Relaxed crystal structures

Ba4Cu2O7 (C2/m), relaxed in r2SCAN:
{"group": "C2/m", "cell": {"a": 5.69, "b": 12.865, "c": 5.688, "beta": 89.49}, "sites": [["Cu", "4i", 0.2472, 0, 0.2434], ["Ba", "8j", 0.2595, 0.3567, 0.2459], ["O", "8j", 0.2702, 0.1468, 0.2663], ["O", "2a", 0, 0, 0], ["O", "2b", 0, 0.5, 0], ["O", "2c", 0, 0, 0.5]]}

LaCuO2 (R-3m), relaxed in PBEsol:
{"group": "R-3m", "cell": {"a": 3.824, "c": 16.757}, "sites": [["Cu", "3a", 0, 0, 0], ["La", "3b", 0, 0, 0.5], ["O", "6c", 0, 0, 0.1067]]}
